Relaxed point defects in Pb8Zr5Ti3O24 (Pm)

Each is one defect in a periodic cell, named by the atoms that it adds and removes. Nearby atoms may have rearranged, and its site needn't be the most stable one. Unless it was free, the lattice is the bulk crystal's, which may come from another functional.

One interstitial Br atom (BrO48Pb16Ti6Zr10, charge +5), loosely relaxed in HSE06:
81
Lattice="8.1863 -8.0968 -0.0082 -8.1863 -8.0968 0.0082 -8.0481 0 -8.4191" pbc="T T T"
Pb -8.456 -14.199 -8.341
Pb -12.121 -10.33 -8.324
Pb -7.952 -10.279 -8.319
Pb -3.863 -10.319 -8.285
Pb -7.877 -1.984 -8.288
Pb -3.998 -6.105 -8.221
Pb -7.779 -6.047 -8.234
Pb -11.307 -6.024 -7.877
O -1.797 -10.158 -6.917
O -10.002 -10.103 -6.907
O -5.887 -14.055 -6.849
O -7.846 -8.245 -6.769
O -3.724 -12.378 -6.738
O 0.317 -8.259 -6.677
O -5.634 -2.047 -6.672
O -7.797 -11.972 -6.558
O -5.602 -10.263 -6.648
O -3.816 -7.999 -6.602
O -11.898 -7.722 -6.629
O -5.877 -5.993 -6.606
O -3.872 -4.089 -6.633
O -7.733 -3.884 -6.649
Zr -14.042 -8.077 -6.432
Zr -1.792 -8.144 -6.37
O -9.65 -6.05 -6.362
O -1.628 -6.066 -6.435
Zr -10.006 -12.118 -6.348
Ti -5.959 -12.15 -6.312
Zr -9.837 -8.188 -6.291
Zr -5.843 -8.16 -6.336
Zr -9.767 -3.96 -6.251
Ti -5.831 -4.038 -6.273
O -5.764 -12.239 -4.562
O 2.43 -7.974 -4.483
O -5.823 -4.009 -4.477
O -1.699 -8.358 -4.373
O -1.706 -3.751 -4.387
O -1.764 -11.784 -4.339
O -9.887 -8.396 -4.339
O -5.877 -8.101 -4.341
Pb -4.037 -10.331 -4.111
Pb -3.951 -6.166 -4.068
Pb -4.017 -1.858 -4.113
Pb -4.075 -14.251 -4.037
Pb -8.055 -10.289 -3.975
Pb 0.14 -9.906 -3.986
Pb 0.263 -6.096 -3.99
Pb -7.916 -6.142 -3.895
O -1.861 -6.074 -2.746
O -1.678 -14.166 -2.516
O 0.403 -12.189 -2.496
O -3.925 -8.195 -2.522
O -3.922 -3.889 -2.532
Ti -5.952 -3.77 -2.464
O -3.911 -12.028 -2.406
O -5.935 -10.188 -2.385
O 2.257 -10.05 -2.433
O 4.282 -8.174 -2.446
O -7.792 -8.019 -2.381
O 0.372 -7.936 -2.394
O 2.445 -6.07 -2.366
O 0.368 -4.211 -2.434
Ti -5.942 -8.374 -2.347
O -5.722 -6.023 -2.349
Zr -1.922 -4.067 -2.265
Zr -1.86 -12.121 -2.213
Zr -10.049 -8.134 -2.17
Zr -1.93 -8.081 -2.221
Ti -5.943 -12.242 -2.073
O -1.493 -10.074 -2.095
Ti 2.254 -8.013 -2.076
O -1.498 -2.062 -2.122
O 2.366 -12.193 -0.517
Br -5.762 -5.977 -0.516
O -5.795 -8.012 -0.412
O 2.324 -8.034 -0.302
O 2.305 -4.077 -0.33
O -1.783 -12.284 -0.179
O 6.329 -7.891 -0.186
O -1.991 -7.578 -0.205
O -1.928 -4.482 -0.218

One interstitial Br atom (BrO48Pb16Ti6Zr10, charge +3), loosely relaxed in HSE06:
81
Lattice="8.1863 -8.0968 -0.0082 -8.1863 -8.0968 0.0082 -8.0481 0 -8.4191" pbc="T T T"
Pb -7.858 -13.39 -8.4
Pb -8.118 -9.946 -8.358
Pb -8.114 -6.251 -8.367
Pb -12.09 -10.269 -8.209
Pb -3.831 -10.192 -8.152
Pb -3.835 -6.013 -8.154
Pb -12.105 -5.942 -8.208
O -11.969 -8.088 -6.801
O -3.745 -8.083 -6.772
O 0.369 -8.095 -6.842
O -9.891 -10.107 -6.714
O -1.732 -10.143 -6.682
O -9.894 -6.079 -6.739
O -1.702 -6.038 -6.708
O -5.697 -14.064 -6.591
O -3.805 -12.152 -6.645
O -7.837 -8.095 -6.635
O -3.804 -4.035 -6.65
O -5.694 -2.126 -6.609
O -7.725 -12.046 -6.501
O -5.612 -10.179 -6.509
O -5.622 -6.006 -6.528
O -7.728 -4.133 -6.504
Zr -13.979 -8.105 -6.407
Zr -9.957 -8.09 -6.369
Zr -5.839 -8.094 -6.364
Zr -1.733 -8.094 -6.392
Zr -9.949 -12.129 -6.317
Ti -5.848 -12.109 -6.27
Zr -9.937 -4.061 -6.321
Ti -5.849 -4.086 -6.273
O -5.723 -12.129 -4.479
O 2.422 -8.086 -4.464
O -5.729 -4.034 -4.49
O -1.684 -12.126 -4.355
O -9.964 -8.078 -4.396
O -1.557 -8.064 -4.417
O -1.635 -4.038 -4.352
O -5.763 -8.053 -4.34
Pb -4.236 -14.22 -4.112
Pb -4.11 -10.313 -4.144
Pb -4.168 -5.946 -4.093
Pb -4.227 -2.026 -4.089
Pb 0.222 -10.131 -3.959
Pb 0.204 -6.11 -3.98
Pb -7.973 -10.245 -3.943
Pb -7.915 -5.977 -3.898
O -5.807 -10.063 -2.485
O -5.853 -6.019 -2.486
O -1.625 -14.165 -2.373
O 0.393 -12.166 -2.406
O -3.936 -12.107 -2.427
O -1.567 -10.114 -2.393
O 2.31 -10.124 -2.443
Ti -5.708 -8.172 -2.359
Zr -10.225 -8.089 -2.38
O 0.393 -8.095 -2.44
O 4.177 -8.077 -2.383
O -3.878 -8.046 -2.354
O -1.528 -6.06 -2.371
O 2.304 -6.055 -2.439
O -3.929 -4.044 -2.422
O 0.418 -3.956 -2.399
O -1.642 -2.014 -2.404
O -7.85 -8.09 -2.342
Zr -1.839 -8.091 -2.282
Zr -1.918 -12.149 -2.238
Zr -1.918 -4.038 -2.232
Ti -5.893 -12.261 -2.111
Ti 2.221 -8.139 -2.052
Ti -5.9 -4.015 -2.093
Br -7.942 -8.082 -0.427
O -5.95 -8.084 -0.395
O 2.334 -12.122 -0.329
O -1.574 -8.098 -0.261
O 2.219 -8.111 -0.28
O 6.508 -8.102 -0.315
O 2.342 -4.074 -0.346
O -1.738 -12.053 -0.201
O -1.734 -4.105 -0.205
Pb 0.223 -2.807 -0.001

One interstitial Br atom (BrO48Pb16Ti6Zr10, charge +2, atomic moments summing to 0.9 μB), loosely relaxed in HSE06:
81
Lattice="8.1863 -8.0968 -0.0082 -8.1863 -8.0968 0.0082 -8.0481 0 -8.4191" pbc="T T T"
Pb -8.1 -6.232 -8.356
Pb -8.089 -9.982 -8.316
Pb -12.079 -10.294 -8.215
Pb -3.794 -6.07 -8.153
Pb -12.097 -5.94 -8.207
Pb -3.787 -10.148 -8.14
O -11.997 -8.085 -6.906
O -3.794 -8.068 -6.76
O -9.91 -6.062 -6.774
O -9.893 -10.12 -6.7
O -1.74 -6.059 -6.724
O -5.71 -2.129 -6.67
O -5.711 -14.065 -6.619
O -3.797 -12.162 -6.643
O -1.807 -10.111 -6.624
O -7.862 -8.092 -6.562
O -3.791 -4.024 -6.648
O -7.705 -12.062 -6.531
O -5.626 -10.179 -6.497
Zr -14.092 -8.113 -6.479
O -5.638 -6 -6.512
O -7.71 -4.111 -6.538
Zr -10.001 -8.088 -6.428
Zr -9.917 -12.159 -6.329
Ti -5.809 -12.097 -6.252
Zr -5.852 -8.092 -6.339
Zr -1.753 -8.085 -6.267
Ti -5.813 -4.103 -6.255
Zr -9.898 -4.03 -6.341
O 0.305 -8.081 -6.19
O -5.726 -12.112 -4.466
O 2.622 -8.11 -4.527
O -10.255 -8.028 -4.455
O -5.736 -4.003 -4.487
O -1.662 -12.139 -4.371
O -1.604 -4.079 -4.362
O -5.635 -8.046 -4.347
O -1.889 -7.98 -4.315
Pb -4.164 -14.324 -4.209
Pb -4.176 -1.972 -4.152
Pb -4.092 -10.238 -4.105
Pb -7.896 -10.297 -3.969
Pb 0.266 -10.125 -3.955
Pb 0.216 -6.168 -3.999
Pb -4.142 -6.074 -4.047
Pb -7.849 -5.924 -3.923
O -7.793 -8.087 -2.731
O 2.338 -10.096 -2.482
O -5.8 -10.045 -2.454
O 0.402 -8.11 -2.539
O 2.321 -6.097 -2.481
O -5.873 -5.968 -2.476
O -1.593 -1.999 -2.455
O -1.567 -14.178 -2.37
O -3.906 -12.104 -2.421
O 0.412 -12.124 -2.419
O -1.604 -10.102 -2.391
Zr -10.178 -8.086 -2.45
O 4.21 -8.071 -2.352
O -3.893 -4.033 -2.389
O 0.464 -3.959 -2.409
Zr -1.882 -12.149 -2.251
O -1.495 -6.06 -2.286
Ti -5.833 -12.342 -2.164
Ti -5.799 -8.189 -2.237
Zr -1.888 -8.089 -2.225
O -3.922 -7.991 -2.222
Zr -1.882 -4.035 -2.239
Ti 2.248 -8.152 -2.065
Ti -5.84 -3.994 -2.123
O 2.35 -12.083 -0.355
Br -8.325 -8.111 -0.398
O -6.134 -8.083 -0.396
O 2.379 -4.133 -0.391
O 2.181 -8.115 -0.3
O 6.22 -8.129 -0.258
O -1.666 -12.066 -0.211
O -1.536 -8.115 -0.22
O -1.665 -4.032 -0.21
Pb 0.391 -2.809 -0.08
Pb 0.317 -13.405 -0.039

One interstitial Br atom (BrO48Pb16Ti6Zr10, charge +1), loosely relaxed in HSE06:
81
Lattice="8.1863 -8.0968 -0.0082 -8.1863 -8.0968 0.0082 -8.0481 0 -8.4191" pbc="T T T"
Pb -3.985 -10.221 -8.366
Pb -7.994 -2.16 -8.371
Pb -7.849 -14.067 -8.268
Pb -8.054 -10.168 -8.306
Pb -12.151 -10.123 -8.279
Pb -7.97 -6.06 -8.325
Pb -3.969 -6.014 -8.319
Pb -12.032 -6.008 -8.246
O -1.784 -6.031 -7.21
O -9.936 -6.045 -6.878
O -3.765 -8.15 -6.795
O -3.788 -12.022 -6.729
O -5.809 -10.179 -6.681
O -11.954 -8.163 -6.721
Zr -1.731 -8.132 -6.674
O -7.761 -4.154 -6.72
O -3.818 -3.939 -6.697
O -5.849 -2.054 -6.682
O -5.626 -14.065 -6.63
O -7.728 -12.301 -6.625
O -7.848 -7.931 -6.644
O 0.345 -7.799 -6.633
O -5.646 -5.976 -6.605
Zr -9.985 -12.163 -6.476
O -1.353 -10.135 -6.543
Ti -5.821 -12.098 -6.368
O -9.659 -10.156 -6.374
Zr -14.03 -8.073 -6.38
Zr -9.923 -8.111 -6.373
Zr -5.853 -8.112 -6.436
Zr -9.951 -4.022 -6.387
Ti -5.925 -3.983 -6.408
O -5.765 -12.087 -4.578
O -5.877 -3.94 -4.604
O -1.832 -8.493 -4.471
O -1.623 -12.269 -4.393
O -5.732 -8.146 -4.434
O 2.444 -8.02 -4.403
O -9.916 -7.813 -4.389
Br -1.828 -6.606 -4.443
O -1.775 -4.506 -4.426
Pb -4.592 -5.904 -4.203
Pb 0.918 -5.857 -4.141
Pb -7.806 -10.13 -3.952
Pb 0.169 -10.099 -4.016
Pb -4.079 -9.966 -3.993
Pb -8.133 -6.049 -3.967
Pb -4.122 -2.057 -3.977
Pb -3.905 -14.302 -3.922
O -1.707 -2.079 -2.714
O 0.406 -4.03 -2.464
O 0.373 -12.113 -2.377
O -5.846 -10.131 -2.384
O -1.573 -10.119 -2.433
O 2.34 -10.096 -2.38
O -7.808 -8.179 -2.449
O 0.363 -8.058 -2.44
O 4.314 -8.095 -2.409
O 2.422 -6.02 -2.38
O -3.95 -4.008 -2.42
O -1.646 -14.176 -2.27
O -3.9 -12.104 -2.333
O -3.9 -8.164 -2.329
O -5.939 -6.062 -2.326
Zr -1.868 -12.106 -2.183
Zr -10 -8.176 -2.234
Zr -1.87 -4.105 -2.199
Zr -1.862 -8.088 -2.06
Ti 2.199 -8.115 -2.119
Ti -5.937 -8.038 -2.07
Ti -5.87 -12.071 -2.034
Ti -5.986 -4.009 -2.035
O -1.718 -6.06 -1.691
O 2.307 -12.099 -0.298
O 6.478 -8.451 -0.274
O -5.906 -8.068 -0.302
O 2.265 -8.066 -0.337
O 2.304 -4 -0.291
O -1.715 -11.849 -0.185
O -1.766 -3.72 -0.232
O -1.742 -8.424 -0.142

One interstitial Br atom (BrO48Pb16Ti6Zr10, atomic moments summing to 0.9 μB), relaxed in HSE06:
81
Lattice="8.1863 -8.0968 -0.0082 -8.1863 -8.0968 0.0082 -8.0481 0 -8.4191" pbc="T T T"
Pb -4.149 -6.017 -8.265
Pb -8.059 -14.031 -8.17
Pb -7.786 -10.149 -8.166
Pb -3.96 -10.145 -8.24
Pb -7.88 -6.056 -8.151
Pb -11.844 -5.963 -8.064
O -5.815 -14.04 -6.705
O -5.721 -10.14 -6.748
O -7.807 -8.093 -6.687
O -5.906 -6 -6.726
O -3.837 -12.132 -6.62
O -7.713 -12.023 -6.623
O -1.853 -10.059 -6.581
O 0.333 -8.227 -6.566
O -11.946 -7.965 -6.559
O -3.826 -7.902 -6.574
O -9.743 -6.023 -6.551
O -9.765 -10.11 -6.526
O -3.861 -4.261 -6.472
O -7.776 -3.997 -6.524
Zr -10.052 -12.096 -6.409
Zr -9.922 -8.081 -6.377
Zr -1.791 -8.052 -6.366
Zr -14.034 -8.027 -6.399
O -1.442 -6.019 -6.427
Zr -9.893 -3.94 -6.387
O -5.632 -2.117 -6.428
Ti -5.856 -12.131 -6.288
Ti -5.903 -3.951 -6.27
Zr -5.842 -8.086 -6.197
O -5.754 -12.154 -4.516
O -5.837 -4.145 -4.467
O -1.668 -12.11 -4.364
O -5.949 -9.217 -4.387
O -9.807 -8.128 -4.352
O -1.602 -8.071 -4.352
O 2.447 -7.939 -4.393
O -1.694 -4.061 -4.371
O -5.885 -7.248 -4.258
Pb -8.035 -5.694 -4.175
Pb -3.942 -5.645 -4.211
Pb -8.289 -10.2 -4.147
Pb -0.042 -6.03 -4.061
Pb -3.993 -1.667 -4.051
Pb -4.128 -14.159 -4.002
Pb -3.876 -10.468 -4.034
Pb 0.105 -9.87 -4.022
Ti -5.939 -8.49 -2.584
O 0.409 -11.939 -2.48
O 2.374 -9.881 -2.543
O -3.95 -3.894 -2.489
O -1.385 -14.12 -2.356
O -3.819 -12.234 -2.378
O -1.659 -10.093 -2.386
O -3.966 -8.34 -2.391
O 0.336 -8.016 -2.359
O 4.367 -7.951 -2.431
O -1.82 -6.036 -2.444
O 2.358 -6.014 -2.359
O -1.796 -1.987 -2.378
O -7.772 -8.462 -2.339
O 0.314 -4.043 -2.314
Ti 2.259 -11.691 -2.197
O -5.693 -10.34 -2.19
Zr -9.974 -8.013 -2.172
Zr -1.794 -12.121 -2.12
Zr -1.978 -8.071 -2.134
Ti 2.173 -7.936 -2.133
Zr -1.91 -3.991 -2.105
Ti 2.145 -4.097 -2.028
Br -5.911 -6.125 -1.746
O 2.318 -11.699 -0.436
O 2.333 -8.02 -0.343
O -1.883 -7.986 -0.157
O 6.562 -8.004 -0.168
O 2.318 -4.074 -0.244
O -1.703 -12.217 -0.114
Pb -4.31 -10.02 -0.071
O -5.962 -8.509 -0.124
O -1.917 -4.095 -0.134
Pb 0.215 -1.668 -0.034

One interstitial Br atom (BrO48Pb16Ti6Zr10, charge -1), loosely relaxed in HSE06:
81
Lattice="8.1863 -8.0968 -0.0082 -8.1863 -8.0968 0.0082 -8.0481 0 -8.4191" pbc="T T T"
O -14.026 -8.51 -8.399
Pb -3.97 -10.115 -8.253
Pb -4.183 -6.034 -8.271
Pb -8.078 -14.025 -8.188
Pb -7.768 -10.148 -8.151
Pb -7.876 -6.059 -8.157
Pb -11.861 -5.962 -8.047
O -5.705 -10.154 -6.787
O -5.94 -5.977 -6.768
O -5.855 -14.039 -6.686
O -7.809 -8.112 -6.682
O -3.833 -12.165 -6.586
O -7.72 -11.996 -6.598
O -1.91 -10.058 -6.605
O -9.702 -6.016 -6.552
O -9.815 -10.107 -6.532
O 0.321 -8.278 -6.492
O -11.954 -7.876 -6.469
O -3.832 -7.882 -6.54
O -3.868 -4.283 -6.465
O -7.77 -3.94 -6.524
Zr -10.07 -12.099 -6.407
Zr -9.936 -8.078 -6.371
Zr -1.786 -8.059 -6.356
Zr -14.049 -8.029 -6.359
O -1.433 -6.024 -6.422
Zr -9.882 -3.935 -6.382
Ti -5.86 -12.143 -6.281
Ti -5.894 -3.935 -6.265
O -5.583 -2.111 -6.342
Zr -5.846 -8.099 -6.137
O -5.756 -12.206 -4.506
O -5.972 -9.387 -4.468
O -5.842 -4.149 -4.458
O -1.657 -12.071 -4.36
O -1.674 -4.074 -4.37
O -9.835 -8.119 -4.349
O -1.594 -8.084 -4.346
O 2.445 -7.948 -4.322
O -5.88 -7.093 -4.34
Pb -8.274 -10.232 -4.164
Pb -7.961 -5.7 -4.186
Pb -3.999 -5.703 -4.222
Pb -3.906 -10.51 -4.078
Pb -0.055 -6.012 -4.059
Pb -4.124 -14.178 -3.98
Pb 0.104 -9.887 -4.002
Pb -4.004 -1.685 -4.033
Ti -5.926 -8.451 -2.869
O 0.42 -11.949 -2.456
O 2.381 -9.904 -2.506
O -3.975 -8.315 -2.504
O -3.95 -3.901 -2.459
O -3.809 -12.249 -2.369
O -7.737 -8.468 -2.429
O 4.39 -7.953 -2.408
O -1.774 -6.043 -2.42
O -1.368 -14.12 -2.339
O -1.649 -10.09 -2.343
O 0.328 -8.032 -2.33
O 2.357 -6.011 -2.315
O 0.33 -4.015 -2.32
O -1.791 -1.992 -2.346
Ti 2.268 -11.724 -2.168
O -5.649 -10.319 -2.19
Zr -9.953 -8.015 -2.193
Zr -1.787 -12.125 -2.126
Zr -1.993 -8.073 -2.141
Ti 2.16 -7.935 -2.136
Zr -1.92 -3.998 -2.104
Ti 2.158 -4.061 -2.031
Br -5.909 -6.17 -1.709
O 2.321 -11.74 -0.408
O 2.35 -8.034 -0.345
O -1.955 -7.982 -0.155
O 6.62 -7.996 -0.169
O 2.331 -4.017 -0.239
O -1.697 -12.224 -0.111
Pb -4.34 -10.013 -0.137
O -1.917 -4.101 -0.13
Pb 0.225 -1.644 -0.062

One interstitial Br atom (BrO48Pb16Ti6Zr10, charge +4, atomic moments summing to 0.9 μB), loosely relaxed in HSE06:
81
Lattice="8.1863 -8.0968 -0.0082 -8.1863 -8.0968 0.0082 -8.0481 0 -8.4191" pbc="T T T"
Pb -8.049 -14.176 -8.356
Pb -8.062 -10.239 -8.368
Pb -8.046 -1.939 -8.364
Pb -3.933 -10.199 -8.28
Pb -12.27 -5.963 -8.303
Pb -3.916 -5.977 -8.258
Pb -8.02 -5.929 -8.319
Pb -12.144 -10.179 -8.247
O -9.973 -10.133 -6.839
O -1.762 -10.137 -6.839
O -5.861 -14.095 -6.726
O -3.839 -12.253 -6.694
O -11.99 -7.997 -6.722
O -3.735 -8.016 -6.746
O -5.778 -6.019 -6.707
O -3.792 -4.153 -6.689
O -5.585 -10.204 -6.619
O 0.345 -8.289 -6.616
Zr -10.004 -8.074 -6.588
Zr -5.76 -8.1 -6.581
O -1.504 -6.081 -6.62
O -7.725 -4.009 -6.555
O -5.61 -2.103 -6.599
O -7.753 -11.96 -6.546
O -9.639 -6.06 -6.51
Zr -9.963 -12.156 -6.411
Ti -5.887 -12.157 -6.396
O -7.83 -8.271 -6.449
Zr -14.055 -8.081 -6.351
Zr -1.73 -8.113 -6.374
Zr -10.03 -4.034 -6.435
Ti -5.855 -4.011 -6.417
O -5.808 -12.185 -4.571
O -5.758 -4.134 -4.574
O -1.613 -12.034 -4.405
O -9.733 -8.231 -4.413
Br -7.849 -8.172 -4.352
O -1.598 -8.229 -4.364
O -5.843 -8.117 -4.426
O 2.417 -8.104 -4.381
Pb -7.915 -5.313 -4.364
O -1.609 -4.003 -4.39
Pb -7.829 -10.938 -4.074
Pb -4.146 -5.905 -4.058
Pb -4.076 -14.174 -3.958
Pb -4.219 -10.217 -4.033
Pb 0.171 -9.928 -3.979
Pb 0.156 -6.258 -3.986
Pb -4.205 -1.995 -4.043
O -1.816 -14.202 -2.498
O -5.947 -10.299 -2.467
O -7.805 -8.071 -2.533
O -1.756 -6.105 -2.531
O 0.397 -12.214 -2.392
O -3.921 -12.136 -2.4
O 2.307 -10.173 -2.41
O 4.278 -8.223 -2.411
O 0.398 -8.044 -2.421
O 0.399 -4.292 -2.382
O -3.939 -4.049 -2.43
O -1.526 -10.135 -2.253
O -3.941 -8.279 -2.341
O -5.723 -6.127 -2.314
O 2.462 -6.131 -2.317
O -1.519 -2.078 -2.293
Zr -1.865 -12.186 -2.206
Zr -10.103 -8.136 -2.16
Zr -1.909 -8.117 -2.19
Zr -1.919 -4.071 -2.173
Ti -5.795 -7.989 -2.084
Ti 2.26 -8.048 -2.107
Ti -5.876 -12.18 -1.99
Ti -5.944 -3.957 -2.041
O 2.308 -12.094 -0.289
O -5.949 -8.152 -0.332
O 2.288 -8.169 -0.299
O -1.624 -12.246 -0.201
O -1.641 -7.957 -0.199
O 6.62 -8.041 -0.239
O -1.709 -4.216 -0.183
O 2.342 -4.042 -0.246

One interstitial Br atom (BrO48Pb16Ti6Zr10, charge +6, atomic moments summing to 0.9 μB), loosely relaxed in HSE06:
81
Lattice="8.1863 -8.0968 -0.0082 -8.1863 -8.0968 0.0082 -8.0481 0 -8.4191" pbc="T T T"
Pb -3.89 -10.39 -8.321
Pb -12.157 -10.323 -8.338
Pb -7.922 -10.309 -8.337
Pb -4.011 -6.117 -8.255
Pb -7.832 -2.017 -8.314
Pb -8.481 -14.263 -8.201
Pb -7.778 -6.064 -8.238
Pb -11.319 -6.023 -7.861
O -9.989 -10.119 -6.95
O -1.771 -10.143 -6.93
O -5.926 -14.042 -6.849
O -3.75 -12.375 -6.757
O -7.847 -8.225 -6.775
O 0.308 -8.112 -6.796
O -3.862 -4.061 -6.668
O -5.677 -2.025 -6.699
O -5.603 -10.262 -6.642
O -3.807 -7.95 -6.578
O -11.921 -7.716 -6.627
O -5.876 -5.984 -6.615
O -7.736 -3.895 -6.646
O -7.795 -11.977 -6.522
Zr -14.035 -8.07 -6.411
O -9.673 -6.053 -6.356
O -1.594 -6.058 -6.399
Zr -10.007 -12.098 -6.319
Ti -5.958 -12.145 -6.283
Zr -9.836 -8.2 -6.31
Zr -5.842 -8.177 -6.345
Zr -1.817 -8.17 -6.34
Ti -5.828 -4.056 -6.285
Zr -9.756 -3.961 -6.266
O -5.755 -12.226 -4.531
O 2.385 -7.969 -4.472
O -5.796 -4.005 -4.488
O -9.878 -8.419 -4.355
O -1.683 -8.347 -4.364
O -1.732 -3.722 -4.374
O -1.774 -11.778 -4.35
O -5.879 -8.089 -4.344
Pb -4.032 -10.348 -4.085
Pb -3.941 -6.218 -4.069
Pb -4.01 -1.894 -4.099
Pb -4.064 -14.262 -4.026
Pb -8.038 -10.296 -3.97
Pb 0.156 -9.938 -3.962
Pb 0.263 -6.118 -3.983
Pb -7.901 -6.154 -3.943
O -1.865 -6.075 -2.728
O -1.692 -14.174 -2.593
O 0.402 -12.185 -2.548
O -3.92 -8.182 -2.529
O 4.292 -8.179 -2.451
O -3.922 -3.852 -2.497
Ti -5.948 -3.781 -2.475
O -3.886 -12.031 -2.368
O -5.929 -10.174 -2.365
O 2.245 -10.052 -2.436
Ti -5.941 -8.362 -2.363
O -7.791 -8 -2.375
O 0.367 -7.942 -2.362
O 0.367 -4.2 -2.428
Zr -1.83 -12.149 -2.252
O 2.448 -6.073 -2.344
O -5.744 -6.01 -2.335
Zr -1.916 -4.067 -2.251
Zr -10.034 -8.13 -2.213
Zr -1.921 -8.087 -2.203
Ti -5.945 -12.25 -2.074
O -1.492 -10.09 -2.081
Ti 2.252 -8.025 -2.073
O -1.488 -2.054 -2.093
O 2.307 -12.181 -0.522
Br -5.829 -5.978 -0.513
O -5.803 -7.96 -0.422
O 2.344 -8.041 -0.294
O 2.289 -4.061 -0.328
O -1.616 -12.398 -0.182
O 6.333 -7.776 -0.202
O -2.02 -7.575 -0.195
O -1.95 -4.474 -0.204
